Relaxed structures from a DFT study of S at the Σ7 (21-30)[0001] symmetric tilt grain boundary in hcp Ru

They can include metastable forms and reference structures, such as a clean host or a free molecule. Learned potentials proposed many of the starting structures, and made any amorphous part.

A periodic cell (Ru95S), relaxed in r2SCAN:
96
Lattice="10.8164 0 0 -5.4082 9.3673 0 0 0 12.787" pbc="T T T"
Ru 2.748 1.535 1.083
Ru 5.389 1.543 1.082
Ru 8.07 1.545 1.082
S -0.391 1.778 1.075
Ru -1.37 3.927 1.081
Ru 1.416 3.919 1.082
Ru 4.074 3.882 1.081
Ru 6.774 3.883 1.082
Ru 0.014 6.22 1.082
Ru 2.711 6.229 1.082
Ru 5.425 6.223 1.082
Ru -2.708 6.254 1.081
Ru -4.023 8.546 1.082
Ru 4.064 8.506 1.082
Ru -1.333 8.565 1.081
Ru 1.369 8.568 1.081
Ru 1.379 0.753 3.234
Ru 4.078 0.756 3.221
Ru 6.767 0.763 3.218
Ru 9.489 0.757 3.208
Ru 0.024 3.098 3.208
Ru 2.72 3.095 3.21
Ru 5.422 3.104 3.218
Ru 8.124 3.104 3.228
Ru -1.344 5.45 3.217
Ru 1.369 5.446 3.218
Ru 4.07 5.444 3.22
Ru 6.773 5.445 3.217
Ru -2.682 7.784 3.22
Ru 0.019 7.784 3.217
Ru 2.719 7.783 3.218
Ru 5.431 7.788 3.211
Ru 0.019 1.539 5.333
Ru 2.723 1.54 5.345
Ru 5.425 1.541 5.349
Ru 8.13 1.538 5.346
Ru -1.333 3.881 5.345
Ru 1.368 3.881 5.339
Ru 4.07 3.878 5.344
Ru 6.78 3.88 5.346
Ru -2.688 6.224 5.349
Ru 0.017 6.222 5.346
Ru 2.72 6.224 5.347
Ru 5.427 6.226 5.343
Ru -4.038 8.563 5.345
Ru -1.334 8.564 5.345
Ru 1.37 8.566 5.346
Ru 4.073 8.566 5.339
Ru 1.367 0.76 7.475
Ru 4.075 0.76 7.475
Ru 6.777 0.761 7.475
Ru 9.486 0.757 7.474
Ru 0.021 3.099 7.475
Ru 2.718 3.1 7.475
Ru 5.425 3.104 7.475
Ru 8.132 3.099 7.474
Ru -1.336 5.442 7.475
Ru 1.371 5.442 7.475
Ru 4.074 5.443 7.475
Ru 6.776 5.442 7.475
Ru -2.687 7.784 7.475
Ru 0.019 7.784 7.475
Ru 2.723 7.785 7.475
Ru 5.424 7.787 7.475
Ru 0.018 1.539 9.617
Ru 2.723 1.54 9.605
Ru 5.424 1.541 9.602
Ru 8.13 1.538 9.605
Ru -1.333 3.881 9.605
Ru 1.369 3.881 9.611
Ru 4.071 3.878 9.607
Ru 6.78 3.88 9.604
Ru -2.688 6.224 9.602
Ru 0.017 6.222 9.604
Ru 2.719 6.224 9.602
Ru 5.427 6.226 9.607
Ru -4.038 8.563 9.606
Ru -1.333 8.564 9.605
Ru 1.371 8.566 9.604
Ru 4.073 8.566 9.611
Ru 1.379 0.755 11.718
Ru 4.076 0.756 11.728
Ru 6.767 0.763 11.732
Ru 9.487 0.755 11.742
Ru 0.023 3.098 11.741
Ru 2.72 3.095 11.739
Ru 5.422 3.104 11.733
Ru 8.124 3.104 11.723
Ru 1.369 5.446 11.732
Ru 4.07 5.445 11.729
Ru 6.773 5.445 11.733
Ru -1.343 5.45 11.733
Ru -2.682 7.784 11.729
Ru 0.02 7.783 11.734
Ru 2.719 7.783 11.732
Ru 5.43 7.787 11.739

A periodic cell (Ru96S), relaxed in r2SCAN:
97
Lattice="10.8164 0 0 -5.4082 9.3673 0 0 0 12.787" pbc="T T T"
Ru -0.174 1.47 0.963
Ru 2.891 1.47 0.963
Ru -1.386 3.939 1.04
Ru 4.102 3.938 1.04
Ru 1.359 4.123 0.962
Ru -4.05 8.553 1.041
Ru 5.425 1.565 1.062
Ru 8.109 1.563 1.062
Ru 6.766 3.911 1.062
Ru -2.694 6.26 1.062
Ru 0.011 6.27 1.061
Ru 2.707 6.27 1.062
Ru 5.411 6.26 1.063
Ru -1.333 8.595 1.062
Ru 1.359 8.599 1.062
Ru 4.049 8.596 1.061
S 1.358 2.354 2.146
Ru 4.102 0.771 3.222
Ru 6.766 0.798 3.202
Ru 9.43 0.771 3.223
Ru 5.426 3.146 3.202
Ru 8.106 3.144 3.201
Ru -1.36 5.483 3.201
Ru 1.358 5.523 3.222
Ru 4.076 5.483 3.202
Ru 6.766 5.478 3.2
Ru -2.702 7.805 3.202
Ru 0.002 7.816 3.201
Ru 2.713 7.817 3.2
Ru 5.417 7.805 3.202
Ru 1.357 0.575 3.304
Ru -0.184 3.245 3.302
Ru 2.899 3.244 3.302
Ru 5.421 1.573 5.339
Ru 8.112 1.573 5.34
Ru 6.767 3.918 5.343
Ru -2.7 6.257 5.343
Ru 0.003 6.264 5.339
Ru 2.713 6.265 5.338
Ru 5.415 6.257 5.343
Ru -1.342 8.593 5.339
Ru 1.358 8.598 5.321
Ru 4.058 8.593 5.339
Ru -0.005 1.567 5.364
Ru 2.721 1.567 5.364
Ru -1.378 3.934 5.4
Ru 1.358 3.929 5.364
Ru 4.094 3.934 5.4
Ru -4.05 8.562 5.4
Ru 1.358 0.793 7.466
Ru 4.068 0.79 7.459
Ru 6.766 0.79 7.458
Ru 9.463 0.79 7.459
Ru 0.006 3.136 7.465
Ru 2.71 3.135 7.466
Ru 5.423 3.133 7.47
Ru 8.109 3.134 7.47
Ru -1.349 5.486 7.47
Ru 1.358 5.485 7.458
Ru 4.065 5.486 7.47
Ru 6.766 5.477 7.467
Ru -2.692 7.812 7.47
Ru 0.008 7.82 7.458
Ru 2.707 7.821 7.458
Ru 5.408 7.813 7.47
Ru 0.006 1.573 9.586
Ru 2.711 1.573 9.586
Ru 5.423 1.575 9.581
Ru 8.109 1.576 9.582
Ru -1.352 3.919 9.59
Ru 1.358 3.916 9.586
Ru 4.069 3.919 9.59
Ru 6.767 3.919 9.594
Ru -2.7 6.256 9.593
Ru 0 6.264 9.582
Ru 2.716 6.264 9.582
Ru 5.417 6.256 9.593
Ru -4.05 8.592 9.59
Ru -1.343 8.591 9.582
Ru 1.358 8.599 9.584
Ru 4.059 8.591 9.582
Ru 1.358 0.78 11.688
Ru 4.093 0.776 11.651
Ru 6.766 0.792 11.709
Ru 9.439 0.775 11.651
Ru -0.006 3.143 11.687
Ru 2.722 3.143 11.687
Ru 5.42 3.135 11.712
Ru 8.111 3.135 11.712
Ru -1.35 5.484 11.713
Ru 1.357 5.513 11.651
Ru 4.066 5.483 11.713
Ru 6.766 5.478 11.729
Ru -2.696 7.813 11.712
Ru 0.007 7.82 11.709
Ru 2.709 7.819 11.709
Ru 5.411 7.812 11.713

A periodic cell (Ru107S), relaxed in r2SCAN with the first 16 atoms held:
108
Lattice="4.2623 7.1544 0 -4.2623 7.1544 0 0 0 24.4834" pbc="T T T"
Ru 1.066 2.713 0.559
Ru -1.065 4.311 0.594
Ru 1.066 9.867 0.559
Ru -1.065 11.465 0.594
Ru -3.196 7.284 0.99
Ru 1.066 7.285 0.99
Ru -1.065 8.839 1.774
Ru 3.197 8.84 1.774
Ru 1.066 2.329 22.514
Ru 1.066 9.484 22.514
Ru -1.065 6.449 23.426
Ru 3.197 6.448 23.426
Ru 1.066 4.989 23.677
Ru 1.066 12.144 23.677
Ru -1.065 8.812 23.876
Ru 3.197 8.812 23.876
Ru 1.068 4.809 2.078
Ru 1.068 11.964 2.074
Ru -1.062 6.298 2.354
Ru 3.198 6.298 2.354
Ru 1.068 2.227 3.136
Ru 1.068 9.379 3.136
Ru -1.062 3.777 3.308
Ru -1.062 10.931 3.307
Ru -3.192 6.837 3.85
Ru 1.071 6.836 3.856
Ru -1.061 8.35 4.293
Ru 3.201 8.35 4.295
Ru 1.069 4.279 4.79
Ru 1.072 11.434 4.783
Ru -1.055 5.821 5.049
Ru 3.196 5.822 5.054
Ru 1.071 8.861 5.75
Ru -3.189 8.866 5.75
Ru -1.058 3.246 5.999
Ru -1.06 10.401 5.998
Ru -3.191 6.326 6.523
Ru 1.071 6.324 6.576
Ru 3.209 7.847 6.937
Ru -1.055 7.851 6.938
Ru 1.071 3.77 7.474
Ru 1.072 10.931 7.455
Ru -1.052 5.309 7.701
Ru -1.062 12.459 7.69
Ru -3.189 8.392 8.425
Ru 1.08 8.364 8.418
Ru -1.06 2.735 8.67
Ru -1.05 9.901 8.673
Ru -3.198 5.824 9.106
Ru 1.109 5.815 9.215
Ru -1.066 7.337 9.547
Ru 3.215 7.331 9.586
Ru 1.079 3.197 10.154
Ru 1.061 10.388 10.15
Ru -1.089 4.776 10.267
Ru -1.039 11.929 10.317
Ru -3.197 7.879 11.219
Ru 1.094 7.895 11.193
Ru -1.053 2.199 11.436
Ru -1.08 9.356 11.417
Ru -3.205 5.503 11.619
S 0.279 5.904 11.716
Ru 1.08 2.86 12.842
Ru -1.192 4.416 12.835
Ru 1.038 9.989 12.84
Ru -1.007 11.599 12.766
Ru 3.233 7.068 13.194
Ru -1.084 7.074 13.256
Ru 1.101 5.455 13.808
Ru -3.226 5.501 14.021
Ru -1.077 2.352 14.317
Ru -1.074 9.504 14.332
Ru -3.228 8.03 14.568
Ru 1.07 8.014 14.598
Ru -1.063 4.945 15.339
Ru -1.081 12.092 15.338
Ru 1.059 3.405 15.512
Ru 1.06 10.546 15.541
Ru -1.072 7.469 16.064
Ru 3.193 7.467 16.07
Ru 1.06 5.952 16.442
Ru -3.202 5.953 16.523
Ru -1.065 2.879 17
Ru -1.078 10.034 17
Ru -3.202 8.494 17.262
Ru 1.061 8.481 17.257
Ru -1.063 5.441 17.965
Ru 3.184 5.442 17.958
Ru 1.061 3.905 18.215
Ru 1.061 11.06 18.218
Ru -1.07 7.975 18.747
Ru 3.193 7.977 18.744
Ru 1.063 6.452 19.143
Ru -3.2 6.45 19.155
Ru -1.069 3.376 19.679
Ru -1.069 10.53 19.679
Ru 1.063 1.847 19.901
Ru 1.063 8.996 19.904
Ru -1.066 5.919 20.626
Ru 3.193 5.919 20.627
Ru 1.063 4.39 20.907
Ru 1.064 11.546 20.91
Ru -1.067 8.482 21.339
Ru 3.196 8.48 21.339
Ru -3.198 6.96 21.788
Ru 1.064 6.961 21.785
Ru -1.065 3.906 22.397
Ru -1.066 11.06 22.395

A periodic cell (Ru108S), relaxed in r2SCAN with the first 16 atoms held:
109
Lattice="4.2623 7.1544 0 -4.2623 7.1544 0 0 0 24.4834" pbc="T T T"
Ru 1.066 2.713 0.559
Ru -1.065 4.311 0.594
Ru 1.066 9.867 0.559
Ru -1.065 11.465 0.594
Ru -3.196 7.284 0.99
Ru 1.066 7.285 0.99
Ru -1.065 8.839 1.774
Ru 3.197 8.84 1.774
Ru 1.066 2.329 22.514
Ru 1.066 9.484 22.514
Ru -1.065 6.449 23.426
Ru 3.197 6.448 23.426
Ru 1.066 4.989 23.677
Ru 1.066 12.144 23.677
Ru -1.065 8.812 23.876
Ru 3.197 8.812 23.876
Ru 1.066 4.82 2.052
Ru 1.066 11.974 2.053
Ru -1.066 6.303 2.321
Ru 3.197 6.304 2.321
Ru 1.065 2.245 3.11
Ru 1.065 9.4 3.111
Ru -1.066 3.794 3.28
Ru -1.066 10.948 3.28
Ru -3.198 6.858 3.806
Ru 1.066 6.857 3.804
Ru -1.065 8.372 4.263
Ru 3.196 8.375 4.26
Ru 1.066 4.308 4.741
Ru 1.065 11.463 4.743
Ru -1.066 5.846 5.006
Ru 3.196 5.846 5.003
Ru -3.196 8.899 5.696
Ru 1.064 8.9 5.697
Ru -1.065 3.279 5.949
Ru -1.067 10.433 5.942
Ru -3.197 6.361 6.485
Ru 1.063 6.363 6.482
Ru -1.067 7.878 6.867
Ru 3.194 7.883 6.864
Ru 1.063 3.811 7.404
Ru 1.063 10.966 7.402
Ru -1.066 5.341 7.646
Ru -1.068 12.501 7.646
Ru -3.197 8.409 8.315
Ru 1.065 8.409 8.311
Ru -1.069 2.786 8.623
Ru -1.063 9.932 8.618
Ru -3.178 5.873 9.09
Ru 1.042 5.875 9.092
Ru 3.203 7.36 9.44
Ru -1.075 7.388 9.487
Ru 1.052 3.298 10.066
Ru 1.07 10.455 10.085
Ru -1.065 11.954 10.198
Ru -1.075 4.827 10.254
Ru -3.298 7.938 10.981
Ru 1.167 7.97 10.986
Ru -1.092 9.437 11.292
Ru -1.056 2.328 11.354
Ru 1.143 5.393 11.595
Ru 0.993 12.596 11.616
Ru 1.076 2.883 12.831
Ru -1.102 4.551 12.831
Ru -1.857 7.225 12.847
S 0.307 7.193 12.847
Ru 1.082 10.051 12.831
Ru -1.058 11.585 12.804
Ru 3.26 7.008 13.245
Ru 0.996 12.567 14.05
Ru 1.16 5.396 14.056
Ru -1.055 2.401 14.339
Ru -1.085 9.492 14.371
Ru -3.271 8.016 14.711
Ru 1.154 8.044 14.696
Ru -1.064 4.892 15.421
Ru -1.058 12.014 15.446
Ru 1.061 3.35 15.61
Ru 1.073 10.504 15.595
Ru -1.066 7.445 16.186
Ru 3.207 7.438 16.163
Ru -3.185 5.939 16.561
Ru 1.057 5.936 16.561
Ru -1.063 2.854 17.051
Ru -1.059 9.987 17.054
Ru -3.196 8.462 17.346
Ru 1.074 8.461 17.35
Ru -1.063 5.42 18.016
Ru 3.2 5.426 18.012
Ru 1.071 3.888 18.261
Ru 1.066 11.042 18.262
Ru -1.064 7.95 18.791
Ru 3.199 7.95 18.803
Ru -3.196 6.433 19.196
Ru 1.07 6.434 19.197
Ru -1.063 3.36 19.718
Ru -1.064 10.515 19.723
Ru 1.068 1.826 19.944
Ru 1.066 8.98 19.942
Ru -1.064 5.906 20.668
Ru 3.198 5.906 20.668
Ru 1.068 4.383 20.942
Ru 1.067 11.537 20.94
Ru -1.064 8.464 21.368
Ru 3.197 8.468 21.369
Ru -3.196 6.955 21.816
Ru 1.067 6.954 21.817
Ru -1.065 3.897 22.413
Ru -1.064 11.051 22.413

A periodic cell (Ru108S), relaxed in r2SCAN with the first 16 atoms held:
109
Lattice="4.2623 7.1544 0 -4.2623 7.1544 0 0 0 24.4834" pbc="T T T"
Ru 1.066 2.713 0.559
Ru -1.065 4.311 0.594
Ru 1.066 9.867 0.559
Ru -1.065 11.465 0.594
Ru -3.196 7.284 0.99
Ru 1.066 7.285 0.99
Ru -1.065 8.839 1.774
Ru 3.197 8.84 1.774
Ru 1.066 2.329 22.514
Ru 1.066 9.484 22.514
Ru -1.065 6.449 23.426
Ru 3.197 6.448 23.426
Ru 1.066 4.989 23.677
Ru 1.066 12.144 23.677
Ru -1.065 8.812 23.876
Ru 3.197 8.812 23.876
Ru 1.073 4.815 2.056
Ru 1.073 11.969 2.055
Ru -1.057 6.299 2.326
Ru 3.206 6.3 2.326
Ru 1.074 2.232 3.114
Ru 1.076 9.386 3.114
Ru -1.052 3.784 3.282
Ru -1.053 10.94 3.282
Ru -3.182 6.842 3.814
Ru 1.083 6.843 3.814
Ru -1.049 8.357 4.264
Ru 3.217 8.355 4.269
Ru 1.085 4.287 4.754
Ru 1.085 11.443 4.753
Ru -1.043 5.827 5.011
Ru 3.216 5.827 5.011
Ru -3.173 8.878 5.71
Ru 1.093 8.88 5.699
Ru -1.042 3.258 5.963
Ru -1.04 10.41 5.961
Ru -3.168 6.332 6.488
Ru 1.089 6.338 6.488
Ru -1.031 7.86 6.846
Ru 3.226 7.857 6.879
Ru 1.094 3.779 7.417
Ru 1.098 10.942 7.413
Ru -1.03 5.315 7.658
Ru -1.036 12.473 7.652
Ru -3.169 8.376 8.327
Ru 1.112 8.376 8.336
Ru -1.026 2.745 8.626
Ru -1.03 9.894 8.625
Ru -3.166 5.825 9.081
Ru 1.12 5.844 9.106
Ru 3.274 7.335 9.496
Ru -1.061 7.383 9.468
Ru 1.094 3.214 10.097
Ru 1.109 10.409 10.12
Ru -0.996 11.91 10.227
Ru -1.047 4.77 10.255
Ru 1.227 7.963 10.955
Ru -3.189 7.877 11.201
Ru -0.996 2.231 11.411
Ru -1.053 9.411 11.392
Ru 1.189 5.265 11.6
Ru -3.237 5.48 11.637
S -0.495 6.731 11.55
Ru 1.066 9.976 12.838
Ru -1.021 11.576 12.846
Ru 1.083 2.856 12.853
Ru -1.111 4.428 12.853
Ru 3.163 7.018 13.254
Ru -1.29 7.002 13.534
Ru 1.059 5.481 14.018
Ru 0.993 12.595 14.059
Ru -1.109 2.359 14.338
Ru -1.081 9.502 14.378
Ru -3.29 8.031 14.698
Ru 1.037 7.994 14.653
Ru -1.101 4.948 15.389
Ru -1.112 12.081 15.409
Ru 1.024 3.4 15.575
Ru 1.037 10.539 15.592
Ru 3.155 7.467 16.135
Ru -1.1 7.478 16.18
Ru -3.242 5.959 16.559
Ru 1.025 5.958 16.561
Ru -1.097 2.868 17.047
Ru -1.101 10.021 17.046
Ru -3.233 8.488 17.322
Ru 1.038 8.485 17.312
Ru -1.097 5.437 18.011
Ru 3.165 5.436 18.015
Ru 1.037 3.902 18.257
Ru 1.04 11.054 18.255
Ru -1.091 7.976 18.803
Ru 3.171 7.971 18.786
Ru 1.041 6.449 19.191
Ru -3.22 6.452 19.193
Ru -1.086 3.375 19.711
Ru -1.086 10.53 19.714
Ru 1.044 1.846 19.938
Ru 1.048 8.999 19.935
Ru -1.083 5.917 20.663
Ru 3.18 5.918 20.662
Ru 1.05 4.393 20.935
Ru 1.051 11.546 20.935
Ru -1.077 8.476 21.364
Ru 3.184 8.475 21.363
Ru -3.209 6.962 21.815
Ru 1.054 6.962 21.812
Ru -1.073 3.901 22.412
Ru -1.073 11.055 22.41

A periodic cell (Ru108S), relaxed in r2SCAN with the first 16 atoms held:
109
Lattice="4.2623 7.1544 0 -4.2623 7.1544 0 0 0 24.4834" pbc="T T T"
Ru 1.066 2.713 0.559
Ru -1.065 4.311 0.594
Ru 1.066 9.867 0.559
Ru -1.065 11.465 0.594
Ru -3.196 7.284 0.99
Ru 1.066 7.285 0.99
Ru -1.065 8.839 1.774
Ru 3.197 8.84 1.774
Ru 1.066 2.329 22.514
Ru 1.066 9.484 22.514
Ru -1.065 6.449 23.426
Ru 3.197 6.448 23.426
Ru 1.066 4.989 23.677
Ru 1.066 12.144 23.677
Ru -1.065 8.812 23.876
Ru 3.197 8.812 23.876
Ru 1.073 4.821 2.054
Ru 1.073 11.976 2.054
Ru -1.056 6.306 2.323
Ru 3.206 6.305 2.324
Ru 1.075 2.248 3.114
Ru 1.075 9.403 3.114
Ru -1.052 3.797 3.282
Ru -1.052 10.95 3.281
Ru -3.179 6.86 3.809
Ru 1.082 6.86 3.811
Ru -1.046 8.377 4.267
Ru 3.215 8.378 4.266
Ru 1.087 4.313 4.75
Ru 1.085 11.467 4.75
Ru -1.044 5.853 5.008
Ru 3.219 5.851 5.01
Ru -3.169 8.909 5.702
Ru 1.088 8.907 5.705
Ru -1.04 3.284 5.951
Ru -1.039 10.439 5.958
Ru -3.171 6.369 6.487
Ru 1.098 6.366 6.488
Ru -1.034 7.891 6.882
Ru 3.227 7.894 6.851
Ru 1.103 3.816 7.408
Ru 1.094 10.968 7.41
Ru -1.031 5.346 7.641
Ru -1.028 12.502 7.652
Ru -3.158 8.419 8.341
Ru 1.102 8.418 8.348
Ru -1.026 2.798 8.626
Ru -1.028 9.941 8.624
Ru -3.159 5.884 9.092
Ru 1.119 5.88 9.085
Ru -1.017 7.376 9.482
Ru 3.236 7.41 9.487
Ru 1.122 3.317 10.1
Ru 1.091 10.456 10.087
Ru -1.011 4.84 10.222
Ru -1.029 12.027 10.277
Ru -3.084 7.949 10.989
Ru 1.099 7.908 11.044
Ru -1.035 2.283 11.29
Ru -1.017 9.393 11.391
Ru -3.109 5.401 11.588
Ru 1.079 5.475 11.622
Ru 3.446 6.936 12.125
Ru 1.054 2.855 12.818
Ru -1.079 4.427 12.778
Ru 1.08 9.978 12.822
Ru -1.035 11.557 12.798
Ru -1.099 6.998 13.21
Ru 0.96 5.361 14.041
Ru -3.177 5.458 14
S 2.74 6.81 14.151
Ru -1.082 2.346 14.306
Ru -1.13 9.492 14.325
Ru -3.216 7.97 14.545
Ru 0.947 8.028 14.695
Ru -1.125 4.848 15.408
Ru -1.093 12.012 15.415
Ru 1.035 3.324 15.586
Ru 1.031 10.493 15.563
Ru -1.134 7.431 16.108
Ru 3.187 7.466 16.233
Ru -3.212 5.918 16.555
Ru 1.004 5.923 16.556
Ru -1.097 2.824 17.049
Ru -1.1 9.986 17.049
Ru -3.213 8.453 17.324
Ru 1.017 8.451 17.329
Ru -1.095 5.416 18.009
Ru 3.17 5.409 18.01
Ru 1.041 3.877 18.252
Ru 1.037 11.034 18.252
Ru -1.092 7.944 18.792
Ru 3.17 7.954 18.82
Ru -3.22 6.423 19.193
Ru 1.043 6.429 19.193
Ru -1.086 3.354 19.706
Ru -1.085 10.509 19.708
Ru 1.048 1.822 19.936
Ru 1.042 8.979 19.941
Ru -1.08 5.902 20.658
Ru 3.179 5.903 20.663
Ru 1.052 4.377 20.934
Ru 1.05 11.532 20.933
Ru -1.079 8.461 21.363
Ru 3.185 8.465 21.369
Ru -3.208 6.95 21.811
Ru 1.051 6.95 21.814
Ru -1.073 3.898 22.412
Ru -1.073 11.05 22.414

A periodic cell (Ru107S), relaxed in r2SCAN with the first 16 atoms held:
108
Lattice="4.2623 7.1544 0 -4.2623 7.1544 0 0 0 24.4834" pbc="T T T"
Ru 1.066 2.713 0.559
Ru -1.065 4.311 0.594
Ru 1.066 9.867 0.559
Ru -1.065 11.465 0.594
Ru -3.196 7.284 0.99
Ru 1.066 7.285 0.99
Ru -1.065 8.839 1.774
Ru 3.197 8.84 1.774
Ru 1.066 2.329 22.514
Ru 1.066 9.484 22.514
Ru -1.065 6.449 23.426
Ru 3.197 6.448 23.426
Ru 1.066 4.989 23.677
Ru 1.066 12.144 23.677
Ru -1.065 8.812 23.876
Ru 3.197 8.812 23.876
Ru 1.065 4.823 2.074
Ru 1.064 11.977 2.073
Ru -1.067 6.311 2.347
Ru 3.195 6.312 2.348
Ru 1.064 2.26 3.135
Ru 1.064 9.413 3.135
Ru -1.068 3.803 3.307
Ru -1.067 10.958 3.308
Ru -3.199 6.873 3.844
Ru 1.063 6.874 3.847
Ru -1.069 8.397 4.303
Ru 3.194 8.397 4.302
Ru 1.062 4.329 4.786
Ru 1.062 11.485 4.782
Ru -1.068 5.87 5.055
Ru 3.191 5.869 5.054
Ru 1.061 1.782 5.749
Ru 1.062 8.931 5.746
Ru -1.07 3.312 5.998
Ru -1.07 10.467 5.997
Ru -3.202 6.392 6.535
Ru 1.06 6.395 6.549
Ru -1.071 7.92 6.92
Ru 3.191 7.921 6.923
Ru 1.059 3.848 7.462
Ru 1.059 11.003 7.459
Ru -1.064 5.382 7.716
Ru 3.182 5.383 7.723
Ru 1.058 8.439 8.414
Ru -3.205 8.451 8.409
Ru -1.068 2.834 8.676
Ru -1.08 9.989 8.676
Ru -3.205 5.914 9.146
Ru 1.057 5.917 9.23
Ru -1.075 7.435 9.614
Ru 3.19 7.431 9.607
Ru 1.059 10.51 10.134
Ru 1.056 3.369 10.162
Ru -1.064 4.91 10.335
Ru -1.085 12.055 10.333
Ru -3.234 8.011 11.111
Ru 1.068 7.993 11.083
Ru -1.076 9.483 11.348
Ru -1.081 2.333 11.363
Ru -3.228 5.478 11.645
Ru 1.098 5.435 11.864
Ru -1.094 7.06 12.417
Ru 3.23 7.063 12.5
Ru 1.078 2.859 12.83
Ru -1.193 4.415 12.842
Ru 1.037 9.992 12.833
Ru -1.006 11.598 12.908
Ru -3.2 5.54 14.041
S 0.302 5.931 13.951
Ru -1.054 2.227 14.25
Ru -1.081 9.385 14.264
Ru -3.198 7.909 14.482
Ru 1.089 7.929 14.495
Ru -1.042 12 15.349
Ru -1.089 4.844 15.405
Ru 1.078 3.26 15.515
Ru 1.058 10.45 15.524
Ru -1.066 7.399 16.136
Ru 3.212 7.393 16.097
Ru 1.108 5.881 16.465
Ru -3.2 5.891 16.563
Ru -1.061 2.811 17.004
Ru -1.052 9.978 17.002
Ru -3.19 8.465 17.246
Ru 1.079 8.436 17.254
Ru -1.054 5.394 17.982
Ru 3.199 5.391 17.994
Ru 1.07 3.853 18.206
Ru 1.071 11.015 18.224
Ru -1.057 7.932 18.73
Ru 3.207 7.928 18.732
Ru 1.07 6.408 19.122
Ru -3.192 6.409 19.168
Ru -1.06 3.332 19.678
Ru -1.061 10.487 19.679
Ru 1.072 1.799 19.901
Ru 1.069 8.949 19.901
Ru -1.057 5.891 20.635
Ru 3.195 5.892 20.629
Ru 1.067 4.364 20.904
Ru 1.07 11.519 20.911
Ru -1.062 8.454 21.348
Ru 3.199 8.456 21.345
Ru -3.193 6.943 21.789
Ru 1.07 6.941 21.784
Ru -1.063 3.896 22.398
Ru -1.065 11.051 22.399

A periodic cell (Ru107S), relaxed in r2SCAN with the first 16 atoms held:
108
Lattice="4.2623 7.1544 0 -4.2623 7.1544 0 0 0 24.4834" pbc="T T T"
Ru 1.066 2.713 0.559
Ru -1.065 4.311 0.594
Ru 1.066 9.867 0.559
Ru -1.065 11.465 0.594
Ru -3.196 7.284 0.99
Ru 1.066 7.285 0.99
Ru -1.065 8.839 1.774
Ru 3.197 8.84 1.774
Ru 1.066 2.329 22.514
Ru 1.066 9.484 22.514
Ru -1.065 6.449 23.426
Ru 3.197 6.448 23.426
Ru 1.066 4.989 23.677
Ru 1.066 12.144 23.677
Ru -1.065 8.812 23.876
Ru 3.197 8.812 23.876
Ru 1.066 4.804 2.073
Ru 1.066 11.958 2.071
Ru -1.066 6.29 2.342
Ru 3.197 6.291 2.341
Ru 1.066 2.213 3.131
Ru 1.065 9.365 3.131
Ru -1.065 3.766 3.3
Ru -1.065 10.92 3.3
Ru -3.196 6.822 3.832
Ru 1.066 6.822 3.837
Ru -1.066 8.332 4.287
Ru 3.198 8.332 4.287
Ru 1.066 4.265 4.771
Ru 1.066 11.414 4.775
Ru -1.065 5.804 5.033
Ru 3.197 5.804 5.033
Ru 1.066 8.839 5.742
Ru -3.196 8.83 5.75
Ru -1.067 3.219 5.988
Ru -1.063 10.374 5.988
Ru -3.197 6.306 6.52
Ru 1.066 6.308 6.509
Ru -1.054 7.82 6.932
Ru 3.185 7.82 6.932
Ru 1.066 10.883 7.448
Ru 1.066 3.743 7.451
Ru -1.067 5.271 7.657
Ru -1.063 12.426 7.657
Ru -3.196 8.352 8.343
Ru 1.066 8.366 8.448
Ru -1.071 2.717 8.669
Ru -1.059 9.872 8.668
Ru -3.196 5.731 9.074
Ru 1.066 5.798 9.084
Ru -1.099 7.268 9.619
Ru 3.23 7.268 9.618
Ru 1.067 3.256 10.109
Ru 1.066 10.352 10.165
Ru -1.062 4.779 10.275
Ru -1.069 11.933 10.275
Ru 1.067 7.915 11.313
S -3.197 8.437 11.371
Ru -1.072 2.185 11.469
Ru -3.199 6.257 11.508
Ru -1.058 9.338 11.47
Ru 1.064 5.555 11.595
Ru -1.073 4.535 12.758
Ru -1.055 11.691 12.757
Ru 1.066 3.017 12.92
Ru 1.066 10.078 12.852
Ru -1.052 7.053 13.335
Ru 3.184 7.053 13.334
Ru -3.196 5.498 13.916
Ru 1.067 5.518 14.007
Ru -1.071 2.426 14.33
Ru -1.059 9.58 14.329
Ru -3.196 8.08 14.646
Ru 1.066 8.095 14.591
Ru -1.075 4.982 15.355
Ru -1.056 12.136 15.355
Ru 1.066 10.592 15.55
Ru 1.066 3.446 15.568
Ru -1.058 7.523 16.077
Ru 3.191 7.523 16.077
Ru -3.196 5.998 16.476
Ru 1.067 6.002 16.521
Ru -1.068 2.91 17.024
Ru -1.062 10.065 17.024
Ru -3.196 8.515 17.279
Ru 1.066 8.527 17.278
Ru -1.07 5.476 17.969
Ru 3.201 5.476 17.969
Ru 1.066 3.942 18.235
Ru 1.066 11.091 18.229
Ru -1.065 8.004 18.762
Ru 3.196 8.004 18.762
Ru -3.196 6.478 19.161
Ru 1.066 6.476 19.167
Ru -1.066 3.403 19.688
Ru -1.065 10.557 19.688
Ru 1.066 1.871 19.911
Ru 1.066 9.028 19.912
Ru -1.066 5.934 20.64
Ru 3.198 5.935 20.639
Ru 1.066 4.406 20.922
Ru 1.066 11.56 20.92
Ru -1.065 8.496 21.343
Ru 3.197 8.496 21.343
Ru -3.197 6.973 21.794
Ru 1.066 6.972 21.796
Ru -1.065 3.909 22.402
Ru -1.065 11.064 22.403
